Relaxed structures from a DFT study of Li on Al's site next to a vacancy of N in AlN (P63mc)

They can include metastable forms and reference structures, such as a clean host or a free molecule. Learned potentials proposed many of the starting structures, and made any amorphous part.

A periodic cell (Al149LiN149, charge +1), relaxed in r2SCAN:
299
Lattice="15.5355 0 0 -7.7677 13.4541 0 0 0 14.9367" pbc="T T T"
Al 0.002 1.785 0.001
Al 6.209 1.806 0.004
Al 9.321 1.794 0.002
Al 12.429 1.784 0.002
Al -1.532 4.435 0.003
Al 10.839 4.436 0.002
Al 1.561 4.481 0.002
Al 4.66 4.485 0
Al 7.754 4.482 0.004
Al 0.008 7.17 0.024
Al 3.113 7.17 0.002
Al 9.291 7.204 0.009
Al 1.607 9.871 0.003
Al 4.669 9.868 0.001
Al -3.148 12.568 0.009
Al 0.024 12.611 0.002
Al 3.115 12.561 0.002
Al -3.13 6.797 0.142
Li -4.912 10.011 0.098
Al -1.237 10.074 0.142
N -0.005 1.798 1.9
N 3.106 1.796 1.898
N 6.216 1.796 1.903
N 9.321 1.793 1.9
N 12.426 1.797 1.9
N -1.556 4.494 1.899
N 1.55 4.486 1.9
N 4.658 4.485 1.9
N 7.766 4.481 1.903
N 10.875 4.492 1.9
N -3.101 7.171 1.917
N -0.002 7.176 1.915
N 3.103 7.176 1.9
N 6.211 7.175 1.898
N 9.319 7.166 1.913
N -1.547 9.862 1.917
N 1.544 9.863 1.899
N 4.654 9.867 1.9
N 7.767 9.864 1.902
N -6.213 12.558 1.902
N -3.1 12.563 1.913
N -0.006 12.552 1.9
N 3.103 12.557 1.9
N 6.211 12.558 1.898
N -4.64 9.854 2.025
Al 1.554 0.891 2.484
Al 4.656 0.903 2.49
Al 7.764 0.904 2.495
Al 10.875 0.896 2.492
Al 13.983 0.893 2.489
Al 0.005 3.582 2.495
Al 3.108 3.585 2.489
Al 6.211 3.589 2.493
Al 9.312 3.586 2.495
Al 12.426 3.583 2.496
Al -1.529 6.268 2.537
Al 1.565 6.271 2.498
Al 4.663 6.278 2.489
Al 7.76 6.278 2.49
Al 10.838 6.275 2.532
Al -3.135 8.985 2.522
Al 0.021 8.953 2.537
Al 3.115 8.967 2.495
Al 6.219 8.971 2.484
Al 9.339 8.979 2.485
Al -4.661 11.639 2.485
Al -1.57 11.693 2.532
Al 1.556 11.664 2.496
Al 4.664 11.661 2.489
Al 7.773 11.657 2.479
N 1.551 0.903 4.386
N 4.662 0.902 4.39
N 7.767 0.895 4.391
N 10.873 0.897 4.39
N 13.979 0.899 4.388
N -0.003 3.591 4.391
N 3.105 3.59 4.388
N 6.212 3.588 4.391
N 9.322 3.588 4.391
N 12.428 3.588 4.391
N -1.555 6.277 4.418
N 1.552 6.279 4.394
N 4.657 6.279 4.388
N 7.763 6.274 4.39
N 10.882 6.28 4.415
N -3.081 8.954 4.424
N 0 8.97 4.418
N 3.102 8.969 4.391
N 6.207 8.968 4.386
N 9.311 8.961 4.41
N -4.66 11.673 4.41
N -1.552 11.653 4.415
N 1.552 11.66 4.391
N 4.657 11.661 4.388
N 7.764 11.662 4.384
Al -0.001 1.791 4.976
Al 3.104 1.795 4.975
Al 6.212 1.797 4.98
Al 9.321 1.793 4.981
Al 12.428 1.79 4.981
Al -1.554 4.472 4.991
Al 1.555 4.481 4.982
Al 4.658 4.485 4.979
Al 7.763 4.484 4.98
Al 10.873 4.476 4.988
Al -3.105 7.177 5.019
Al 0.008 7.17 5
Al 3.11 7.175 4.982
Al 6.211 7.177 4.975
Al 9.307 7.177 4.983
Al -4.662 9.867 4.955
Al -1.554 9.863 5.019
Al 1.563 9.872 4.991
Al 4.662 9.868 4.976
Al 7.761 9.868 4.969
Al -6.22 12.561 4.969
Al -3.116 12.567 4.983
Al 0.006 12.561 4.988
Al 3.11 12.558 4.981
Al 6.214 12.557 4.974
N -0.004 1.795 6.876
N 3.104 1.796 6.875
N 6.215 1.796 6.879
N 9.321 1.793 6.879
N 12.426 1.794 6.88
N -1.555 4.48 6.886
N 1.551 4.484 6.882
N 4.658 4.486 6.878
N 7.766 4.483 6.879
N 10.874 4.478 6.882
N -3.107 7.18 6.931
N 0.004 7.173 6.892
N 3.106 7.176 6.882
N 6.21 7.176 6.875
N 9.315 7.168 6.88
N -4.654 9.862 6.896
N -1.558 9.863 6.931
N 1.557 9.87 6.886
N 4.657 9.868 6.876
N 7.757 9.871 6.87
N -6.224 12.563 6.87
N -3.104 12.566 6.88
N 0.005 12.56 6.882
N 3.105 12.558 6.88
N 6.209 12.56 6.874
Al 9.303 8.968 7.441
Al -4.669 11.676 7.441
Al 1.55 0.899 7.462
Al 4.658 0.906 7.466
Al 7.767 0.903 7.469
Al 10.874 0.897 7.469
Al 13.981 0.895 7.466
Al 0.003 3.582 7.471
Al 3.107 3.587 7.469
Al 6.211 3.589 7.467
Al 9.315 3.585 7.469
Al 12.426 3.581 7.473
Al -1.541 6.265 7.47
Al 1.562 6.273 7.474
Al 4.661 6.278 7.469
Al 7.757 6.276 7.466
Al 10.855 6.266 7.462
Al -3.117 8.975 7.502
Al 0.017 8.965 7.47
Al 3.113 8.969 7.471
Al 6.21 8.97 7.462
Al -1.553 11.682 7.462
Al 1.557 11.665 7.473
Al 4.661 11.661 7.466
Al 7.762 11.663 7.459
N 9.294 8.963 9.339
N -4.67 11.686 9.339
N 1.551 0.905 9.361
N 4.658 0.905 9.363
N 7.766 0.903 9.368
N 10.873 0.897 9.37
N 13.98 0.898 9.367
N 0.003 3.585 9.371
N 3.106 3.589 9.368
N 6.211 3.589 9.366
N 9.314 3.585 9.368
N 12.426 3.587 9.375
N -1.537 6.262 9.369
N 1.556 6.276 9.374
N 4.659 6.278 9.368
N 7.759 6.276 9.363
N 10.855 6.261 9.359
N 0.022 8.963 9.369
N 3.11 8.968 9.371
N 6.205 8.966 9.361
N -1.548 11.685 9.359
N 1.553 11.661 9.375
N 4.659 11.661 9.367
N 7.763 11.662 9.357
N -3.112 8.972 9.518
Al -3.113 7.086 9.898
Al 9.303 7.176 9.95
Al -4.76 9.923 9.902
Al -1.479 9.915 9.898
Al -3.117 12.572 9.95
Al 0 1.789 9.957
Al 3.104 1.796 9.959
Al 6.209 1.799 9.957
Al 9.32 1.794 9.956
Al 12.428 1.788 9.959
Al -1.547 4.464 9.96
Al 1.557 4.48 9.96
Al 4.659 4.485 9.958
Al 7.76 4.486 9.957
Al 10.863 4.467 9.958
Al 0.012 7.168 9.958
Al 3.112 7.173 9.96
Al 6.21 7.177 9.959
Al 1.574 9.87 9.96
Al 4.664 9.868 9.957
Al 7.747 9.87 9.953
Al -6.228 12.572 9.953
Al 0.008 12.575 9.958
Al 3.112 12.559 9.959
Al 6.214 12.557 9.957
N -3.111 7.154 11.835
N 9.322 7.173 11.839
Al -3.131 8.983 11.755
N -4.7 9.889 11.814
N -1.538 9.88 11.835
N 7.761 9.87 11.84
N -6.222 12.56 11.84
N -3.105 12.557 11.839
N -0.003 1.794 11.856
N 3.105 1.793 11.858
N 6.211 1.796 11.855
N 9.321 1.793 11.855
N 12.427 1.795 11.86
N -1.555 4.487 11.865
N 1.552 4.487 11.86
N 4.658 4.486 11.857
N 7.764 4.486 11.855
N 10.872 4.484 11.86
N -0.006 7.178 11.864
N 3.104 7.175 11.86
N 6.213 7.177 11.858
N 1.55 9.866 11.865
N 4.658 9.868 11.856
N -0.001 12.559 11.86
N 3.105 12.557 11.86
N 6.211 12.558 11.855
Al 7.763 0.907 12.439
Al 10.874 0.897 12.445
Al 13.983 0.893 12.447
Al 0.006 3.58 12.442
Al 3.109 3.585 12.448
Al 6.21 3.59 12.447
Al 9.31 3.586 12.439
Al 12.424 3.583 12.444
Al -1.552 6.276 12.43
Al 1.558 6.275 12.449
Al 4.663 6.278 12.448
Al 10.851 6.279 12.429
Al 0.003 8.968 12.43
Al 3.116 8.968 12.442
Al -1.566 11.68 12.429
Al 1.555 11.665 12.444
Al 4.664 11.66 12.447
Al 7.771 11.658 12.447
Al 1.552 0.89 12.452
Al 4.657 0.896 12.452
Al 7.766 6.282 12.452
Al 6.219 8.973 12.452
Al 9.305 8.967 12.484
Al -4.667 11.675 12.484
N 1.543 0.913 14.348
N 7.768 0.915 14.341
N 10.871 0.899 14.347
N 13.978 0.899 14.347
N 0.007 3.587 14.343
N 3.106 3.591 14.347
N 6.21 3.59 14.346
N 9.305 3.578 14.341
N -1.554 6.282 14.343
N 4.656 6.277 14.347
N 10.856 6.258 14.337
N 9.234 8.905 14.312
N -0.003 8.967 14.343
N 3.111 8.963 14.343
N 6.194 8.97 14.348
N -1.546 11.686 14.337
N 4.656 11.662 14.347
N 7.766 11.66 14.345
N -4.649 11.767 14.312
N 4.675 0.914 14.35
N 12.424 3.593 14.353
N 1.543 6.284 14.352
N 7.76 6.257 14.35
N 1.546 11.66 14.353
Al 3.106 1.79 14.932
Al 6.216 7.178 14.932
Al 7.781 9.851 14.926
Al -6.194 12.553 14.926
Al 6.222 12.552 14.934

A periodic cell (Al149LiN149, net moment 1 μB), relaxed in r2SCAN:
299
Lattice="15.5355 0 0 -7.7677 13.4541 0 0 0 14.9367" pbc="T T T"
Al -0.002 1.792 0.003
Al 6.213 1.8 0.005
Al 9.321 1.794 0.003
Al 12.427 1.79 0.002
Al -1.548 4.464 0.006
Al 1.557 4.481 0.002
Al 4.662 4.484 0.001
Al 7.762 4.483 0.005
Al 10.864 4.472 0.005
Al 0.009 7.17 0.012
Al 3.112 7.174 0.002
Al 9.301 7.205 0.005
Al 1.574 9.872 0.006
Al 4.661 9.869 0.003
Al -3.143 12.56 0.005
Al 0.005 12.573 0.005
Al 3.109 12.56 0.002
Al 6.22 12.554 0
Al -3.109 7.037 0.053
Al -1.435 9.937 0.053
Li -4.844 9.972 0.074
N -0.005 1.798 1.903
N 3.106 1.796 1.9
N 6.217 1.796 1.905
N 9.321 1.794 1.902
N 12.426 1.797 1.902
N -1.555 4.49 1.902
N 1.552 4.486 1.902
N 4.66 4.485 1.902
N 7.767 4.481 1.905
N 10.875 4.489 1.902
N -3.101 7.177 1.901
N 0 7.175 1.906
N 3.105 7.176 1.902
N 6.212 7.175 1.9
N 9.318 7.166 1.909
N -1.552 9.86 1.901
N 1.548 9.864 1.902
N 4.654 9.868 1.903
N 7.763 9.866 1.904
N -6.217 12.561 1.904
N -3.101 12.564 1.909
N -0.004 12.554 1.902
N 3.103 12.558 1.902
N 6.21 12.559 1.901
N -4.648 9.859 2.031
Al 1.553 0.892 2.485
Al 4.658 0.898 2.489
Al 7.765 0.9 2.493
Al 10.874 0.897 2.492
Al 13.982 0.895 2.49
Al 0.002 3.585 2.494
Al 3.108 3.585 2.489
Al 6.213 3.588 2.493
Al 9.317 3.588 2.493
Al 12.426 3.587 2.494
Al -1.543 6.275 2.51
Al 1.56 6.275 2.495
Al 4.663 6.279 2.489
Al 7.766 6.28 2.489
Al 10.856 6.282 2.504
Al -3.133 8.984 2.508
Al 0.008 8.962 2.51
Al 3.11 8.969 2.494
Al 6.218 8.972 2.485
Al 9.339 8.98 2.479
Al -4.661 11.639 2.479
Al -1.566 11.674 2.504
Al 1.553 11.662 2.494
Al 4.662 11.661 2.49
Al 7.773 11.657 2.482
N 1.551 0.904 4.389
N 4.662 0.902 4.391
N 7.768 0.896 4.392
N 10.874 0.897 4.391
N 13.979 0.899 4.39
N -0.002 3.59 4.392
N 3.106 3.59 4.39
N 6.213 3.588 4.393
N 9.322 3.588 4.392
N 12.428 3.588 4.392
N -1.553 6.276 4.401
N 1.552 6.279 4.393
N 4.658 6.278 4.39
N 7.764 6.274 4.391
N 10.88 6.279 4.399
N -3.083 8.955 4.415
N 0.002 8.969 4.401
N 3.104 8.969 4.392
N 6.207 8.968 4.388
N 9.305 8.96 4.404
N -4.66 11.679 4.404
N -1.552 11.655 4.399
N 1.553 11.66 4.392
N 4.657 11.661 4.39
N 7.764 11.662 4.388
Al -4.663 9.868 4.938
Al -0.001 1.793 4.978
Al 3.105 1.794 4.976
Al 6.213 1.795 4.98
Al 9.321 1.794 4.981
Al 12.428 1.792 4.981
Al -1.554 4.48 4.985
Al 1.554 4.483 4.981
Al 4.659 4.485 4.979
Al 7.765 4.485 4.98
Al 10.874 4.483 4.982
Al -3.105 7.175 4.998
Al 0.003 7.174 4.988
Al 3.109 7.175 4.981
Al 6.213 7.177 4.976
Al 9.314 7.178 4.979
Al -1.553 9.864 4.998
Al 1.558 9.869 4.985
Al 4.661 9.867 4.978
Al 7.764 9.866 4.972
Al -6.216 12.56 4.972
Al -3.113 12.562 4.979
Al 0.001 12.558 4.982
Al 3.108 12.558 4.981
Al 6.215 12.557 4.975
N -0.003 1.795 6.878
N 3.106 1.796 6.877
N 6.215 1.795 6.88
N 9.321 1.794 6.881
N 12.427 1.794 6.881
N -1.554 4.483 6.884
N 1.553 4.485 6.882
N 4.659 4.485 6.88
N 7.767 4.483 6.88
N 10.874 4.481 6.881
N -3.106 7.173 6.901
N 0.001 7.174 6.886
N 3.106 7.176 6.882
N 6.212 7.175 6.877
N 9.319 7.17 6.88
N -4.658 9.865 6.87
N -1.551 9.866 6.901
N 1.555 9.867 6.884
N 4.658 9.867 6.878
N 7.761 9.869 6.875
N -6.22 12.562 6.875
N -3.103 12.562 6.88
N 0.002 12.559 6.881
N 3.106 12.558 6.881
N 6.21 12.559 6.876
Al 9.316 8.971 7.448
Al -4.665 11.663 7.448
Al 1.552 0.897 7.465
Al 4.659 0.9 7.466
Al 7.767 0.9 7.469
Al 10.874 0.897 7.47
Al 13.981 0.896 7.468
Al 0.001 3.585 7.47
Al 3.108 3.586 7.469
Al 6.213 3.588 7.469
Al 9.318 3.587 7.469
Al 12.427 3.585 7.471
Al -1.549 6.273 7.47
Al 1.558 6.276 7.471
Al 4.662 6.278 7.469
Al 7.764 6.278 7.466
Al 10.866 6.273 7.465
Al -3.115 8.974 7.469
Al 0.007 8.968 7.47
Al 3.11 8.969 7.47
Al 6.213 8.97 7.465
Al -1.554 11.67 7.465
Al 1.555 11.662 7.471
Al 4.661 11.661 7.468
Al 7.765 11.662 7.462
N 1.553 0.901 9.363
N 4.659 0.9 9.365
N 7.767 0.899 9.369
N 10.874 0.897 9.37
N 13.98 0.898 9.368
N 0.001 3.587 9.371
N 3.107 3.588 9.37
N 6.213 3.588 9.368
N 9.319 3.587 9.369
N 12.427 3.588 9.372
N -1.548 6.273 9.373
N 1.555 6.277 9.372
N 4.66 6.278 9.37
N 7.764 6.278 9.365
N 10.869 6.272 9.366
N -3.11 8.971 9.405
N 0.007 8.967 9.373
N 3.108 8.969 9.371
N 6.21 8.968 9.363
N 9.313 8.969 9.351
N -4.664 11.667 9.351
N -1.551 11.668 9.366
N 1.553 11.661 9.372
N 4.659 11.661 9.368
N 7.764 11.662 9.359
Al -3.111 7.15 9.921
Al -4.696 9.886 9.931
Al -1.533 9.882 9.921
Al 0.001 1.79 9.959
Al 3.105 1.793 9.96
Al 6.211 1.795 9.959
Al 9.32 1.794 9.958
Al 12.429 1.791 9.959
Al -1.552 4.476 9.959
Al 1.556 4.481 9.96
Al 4.661 4.484 9.96
Al 7.764 4.487 9.959
Al 10.87 4.479 9.959
Al 0.006 7.171 9.957
Al 3.111 7.175 9.96
Al 6.214 7.177 9.96
Al 9.313 7.179 9.952
Al 1.562 9.869 9.959
Al 4.664 9.867 9.959
Al 7.762 9.869 9.953
Al -6.22 12.561 9.953
Al -3.114 12.562 9.952
Al 0.002 12.564 9.959
Al 3.109 12.558 9.959
Al 6.215 12.556 9.958
N 9.323 7.172 11.841
N -4.677 9.876 11.847
N 7.763 9.871 11.841
N -6.222 12.559 11.841
N -3.104 12.557 11.841
N -0.002 1.795 11.857
N 3.106 1.792 11.859
N 6.213 1.794 11.857
N 9.321 1.794 11.859
N 12.427 1.795 11.86
N -1.555 4.485 11.861
N 1.553 4.485 11.86
N 4.66 4.485 11.859
N 7.767 4.485 11.857
N 10.875 4.486 11.861
N -3.107 7.164 11.853
N -0.001 7.176 11.861
N 3.107 7.176 11.86
N 6.215 7.177 11.859
N -1.543 9.872 11.853
N 1.552 9.867 11.861
N 4.659 9.868 11.857
N -0.001 12.556 11.861
N 3.105 12.557 11.86
N 6.211 12.559 11.856
Al -3.121 8.977 12.152
Al 7.765 0.901 12.446
Al 10.874 0.897 12.448
Al 13.983 0.894 12.449
Al 0.003 3.582 12.447
Al 6.213 3.588 12.449
Al 9.316 3.588 12.446
Al 12.426 3.585 12.448
Al -1.544 6.272 12.44
Al 1.56 6.275 12.449
Al 10.854 6.278 12.44
Al 0.01 8.964 12.44
Al 3.113 8.969 12.447
Al -1.564 11.678 12.44
Al 1.554 11.663 12.448
Al 4.663 11.66 12.449
Al 7.771 11.658 12.45
Al 1.552 0.889 12.454
Al 4.658 0.893 12.454
Al 3.109 3.584 12.45
Al 4.665 6.279 12.45
Al 7.769 6.282 12.454
Al 6.22 8.974 12.454
Al 9.303 8.966 12.489
Al -4.667 11.677 12.489
N 1.54 0.915 14.349
N 7.768 0.899 14.347
N 10.872 0.898 14.348
N 13.976 0.9 14.349
N -0.001 3.593 14.347
N 3.107 3.59 14.349
N 6.214 3.587 14.348
N 9.319 3.586 14.347
N -1.549 6.279 14.344
N 1.551 6.28 14.35
N 4.659 6.277 14.349
N 10.875 6.282 14.342
N 9.227 8.908 14.315
N 0.001 8.965 14.344
N 3.102 8.968 14.347
N 6.191 8.972 14.349
N -1.557 11.658 14.342
N 4.655 11.663 14.349
N 7.763 11.663 14.346
N -4.654 11.772 14.315
N 4.676 0.913 14.351
N 12.426 3.591 14.351
N 7.761 6.256 14.351
N 1.549 11.66 14.351
Al 3.106 1.787 14.933
Al 6.219 7.179 14.933
Al 7.782 9.853 14.93
Al -6.196 12.551 14.93

A periodic cell (Al149LiN149, charge -1), relaxed in r2SCAN:
299
Lattice="15.5355 0 0 -7.7677 13.4541 0 0 0 14.9367" pbc="T T T"
Al -0.005 1.796 0.004
Al 6.214 1.795 0.005
Al 9.32 1.794 0.002
Al 12.425 1.796 0.002
Al -1.556 4.485 0.004
Al 1.555 4.481 0.002
Al 4.663 4.483 0.001
Al 7.766 4.483 0.005
Al 10.877 4.499 0.001
Al 0.006 7.172 0.001
Al 3.111 7.176 0.002
Al 9.311 7.205 0
Al 1.551 9.868 0.004
Al 4.656 9.869 0.004
Al -0.012 12.547 0.001
Al -3.138 12.551 0
Al 3.104 12.558 0.002
Al 6.217 12.555 0.002
Li -4.786 9.938 0.053
N -0.006 1.8 1.905
N 3.106 1.796 1.902
N 6.216 1.797 1.906
N 9.32 1.794 1.903
N 12.425 1.797 1.903
N -1.556 4.489 1.902
N 1.552 4.485 1.903
N 4.66 4.485 1.903
N 7.766 4.481 1.906
N 10.876 4.49 1.901
N -3.102 7.187 1.88
N 0.002 7.174 1.9
N 3.106 7.176 1.903
N 6.212 7.175 1.902
N 9.316 7.168 1.907
N -1.562 9.856 1.88
N 1.549 9.866 1.902
N 4.652 9.868 1.905
N 7.757 9.869 1.906
N -6.222 12.565 1.906
N -3.103 12.565 1.907
N -0.004 12.553 1.901
N 3.102 12.558 1.903
N 6.208 12.56 1.904
N -4.656 9.863 2.037
Al 1.551 0.893 2.486
Al 4.659 0.894 2.488
Al 7.764 0.895 2.49
Al 10.873 0.898 2.491
Al 13.98 0.897 2.49
Al -0.002 3.589 2.491
Al 3.107 3.585 2.489
Al 6.214 3.588 2.493
Al 9.321 3.591 2.49
Al 12.426 3.592 2.49
Al -1.557 6.285 2.485
Al 1.554 6.278 2.491
Al 4.663 6.28 2.489
Al 7.769 6.281 2.488
Al 10.871 6.293 2.48
Al -3.134 8.984 2.495
Al -0.008 8.968 2.485
Al 3.104 8.97 2.491
Al 6.216 8.973 2.486
Al 9.338 8.981 2.474
Al -4.663 11.64 2.474
Al -1.568 11.656 2.48
Al 1.549 11.66 2.49
Al 4.659 11.661 2.49
Al 7.772 11.658 2.485
N 1.549 0.904 4.391
N 4.662 0.902 4.392
N 7.768 0.896 4.391
N 10.873 0.898 4.392
N 13.979 0.899 4.392
N -0.002 3.591 4.392
N 3.106 3.59 4.391
N 6.213 3.588 4.393
N 9.322 3.588 4.391
N 12.427 3.589 4.391
N -1.554 6.277 4.387
N 1.552 6.279 4.392
N 4.658 6.278 4.391
N 7.763 6.274 4.392
N 10.879 6.281 4.387
N -3.086 8.957 4.409
N 0.001 8.97 4.387
N 3.103 8.969 4.392
N 6.205 8.969 4.391
N 9.3 8.959 4.402
N -4.662 11.683 4.402
N -1.554 11.655 4.387
N 1.552 11.66 4.391
N 4.657 11.661 4.392
N 7.763 11.662 4.392
Al -4.664 9.868 4.927
Al -0.001 1.795 4.978
Al 3.106 1.793 4.977
Al 6.213 1.794 4.979
Al 9.32 1.794 4.98
Al 12.427 1.795 4.98
Al -1.555 4.486 4.979
Al 1.553 4.484 4.98
Al 4.66 4.485 4.98
Al 7.766 4.485 4.979
Al 10.874 4.489 4.977
Al -3.106 7.177 4.985
Al -0.003 7.177 4.978
Al 3.107 7.176 4.98
Al 6.214 7.177 4.977
Al 9.318 7.178 4.975
Al -1.554 9.864 4.985
Al 1.551 9.866 4.979
Al 4.659 9.867 4.978
Al 7.765 9.865 4.975
Al -6.214 12.56 4.975
Al -3.111 12.558 4.975
Al -0.005 12.555 4.977
Al 3.105 12.557 4.98
Al 6.214 12.557 4.977
N -0.002 1.795 6.88
N 3.106 1.795 6.878
N 6.215 1.795 6.88
N 9.32 1.794 6.881
N 12.426 1.795 6.881
N -1.554 4.485 6.881
N 1.553 4.485 6.881
N 4.66 4.485 6.881
N 7.767 4.483 6.88
N 10.874 4.484 6.879
N -3.106 7.171 6.885
N -0.001 7.176 6.881
N 3.107 7.175 6.881
N 6.213 7.175 6.878
N 9.322 7.171 6.88
N -4.66 9.866 6.857
N -1.55 9.867 6.885
N 1.552 9.866 6.881
N 4.658 9.867 6.88
N 7.763 9.868 6.879
N -6.218 12.56 6.879
N -3.103 12.558 6.88
N 0 12.557 6.879
N 3.105 12.558 6.881
N 6.21 12.559 6.878
Al 1.553 0.895 7.468
Al 4.659 0.896 7.467
Al 7.766 0.897 7.469
Al 10.874 0.897 7.47
Al 13.981 0.897 7.469
Al 0 3.587 7.469
Al 3.107 3.586 7.47
Al 6.214 3.588 7.47
Al 9.321 3.589 7.469
Al 12.427 3.589 7.469
Al -1.555 6.279 7.472
Al 1.554 6.278 7.469
Al 4.662 6.279 7.47
Al 7.768 6.28 7.467
Al 10.873 6.279 7.469
Al -3.115 8.973 7.458
Al -0.001 8.97 7.472
Al 3.107 8.97 7.469
Al 6.215 8.97 7.468
Al 9.326 8.974 7.455
Al -4.662 11.654 7.455
Al -1.555 11.661 7.469
Al 1.552 11.661 7.469
Al 4.66 11.661 7.469
Al 7.767 11.661 7.465
N 1.554 0.898 9.366
N 4.66 0.897 9.365
N 7.767 0.896 9.37
N 10.874 0.897 9.37
N 13.981 0.897 9.369
N 0 3.587 9.37
N 3.108 3.587 9.37
N 6.214 3.587 9.369
N 9.322 3.588 9.37
N 12.428 3.588 9.37
N -1.553 6.278 9.373
N 1.555 6.277 9.37
N 4.662 6.278 9.37
N 7.767 6.279 9.365
N 10.877 6.278 9.369
N -3.108 8.97 9.366
N 0 8.968 9.373
N 3.107 8.969 9.37
N 6.213 8.968 9.366
N 9.326 8.972 9.36
N -4.661 11.655 9.36
N -1.552 11.658 9.369
N 1.553 11.66 9.37
N 4.659 11.661 9.369
N 7.765 11.662 9.361
Al 0.002 1.791 9.96
Al 3.107 1.79 9.962
Al 6.211 1.792 9.961
Al 9.32 1.795 9.96
Al 12.429 1.793 9.96
Al -1.553 4.483 9.96
Al 1.555 4.482 9.96
Al 4.661 4.484 9.961
Al 7.767 4.487 9.961
Al 10.874 4.487 9.961
Al -3.108 7.18 9.955
Al 0.002 7.174 9.959
Al 3.11 7.175 9.96
Al 6.217 7.178 9.962
Al 9.321 7.181 9.957
Al -4.661 9.866 9.973
Al -1.558 9.865 9.955
Al 1.555 9.867 9.96
Al 4.664 9.866 9.96
Al 7.771 9.868 9.957
Al -6.214 12.553 9.957
Al -3.112 12.555 9.957
Al -0.003 12.556 9.961
Al 3.107 12.557 9.96
Al 6.217 12.555 9.96
N 9.323 7.171 11.844
N 7.766 9.871 11.844
N -6.219 12.555 11.844
N -3.102 12.557 11.844
N -0.001 1.793 11.858
N 3.107 1.791 11.861
N 6.214 1.794 11.858
N 9.32 1.794 11.86
N 12.427 1.795 11.86
N -1.553 4.483 11.859
N 1.555 4.483 11.86
N 4.661 4.484 11.861
N 7.768 4.485 11.858
N 10.876 4.487 11.861
N -3.102 7.175 11.865
N 0.005 7.173 11.858
N 3.109 7.175 11.86
N 6.217 7.177 11.861
N -4.647 9.858 11.88
N -1.551 9.862 11.865
N 1.555 9.866 11.859
N 4.66 9.867 11.858
N -0.001 12.555 11.861
N 3.105 12.557 11.86
N 6.211 12.559 11.858
Al 10.874 0.897 12.45
Al -1.547 6.275 12.448
Al 1.559 6.275 12.45
Al 10.866 6.286 12.447
Al 0.006 8.965 12.448
Al -1.565 11.663 12.447
Al 1.553 0.886 12.457
Al 4.66 0.888 12.457
Al 7.764 0.896 12.45
Al 13.983 0.895 12.451
Al 0.001 3.584 12.451
Al 3.109 3.582 12.452
Al 6.216 3.586 12.451
Al 9.32 3.591 12.45
Al 12.427 3.589 12.45
Al 4.666 6.279 12.452
Al 7.775 6.284 12.457
Al -3.102 8.966 12.461
Al 3.111 8.97 12.451
Al 6.224 8.975 12.457
Al 9.317 8.968 12.495
Al -4.662 11.664 12.495
Al 1.552 11.66 12.45
Al 4.662 11.66 12.451
Al 7.773 11.657 12.453
N 10.872 0.898 14.349
N -0.004 3.594 14.35
N 12.426 3.591 14.35
N -1.545 6.278 14.345
N 1.557 6.276 14.349
N 10.886 6.299 14.345
N 9.22 8.909 14.32
N 0.005 8.962 14.345
N 3.099 8.97 14.35
N -1.566 11.64 14.345
N 1.549 11.66 14.35
N 7.759 11.665 14.348
N -4.659 11.777 14.32
N 1.537 0.917 14.352
N 4.676 0.913 14.352
N 7.768 0.892 14.351
N 13.975 0.901 14.35
N 3.108 3.588 14.35
N 6.217 3.586 14.35
N 9.325 3.59 14.351
N 4.661 6.277 14.35
N 7.761 6.256 14.352
N 6.189 8.973 14.352
N 4.653 11.664 14.35
Al 3.106 1.784 14.934
Al -3.092 7.205 14.917
Al 6.222 7.18 14.934
Al -1.572 9.838 14.917
Al 7.783 9.855 14.932
Al -6.197 12.549 14.932
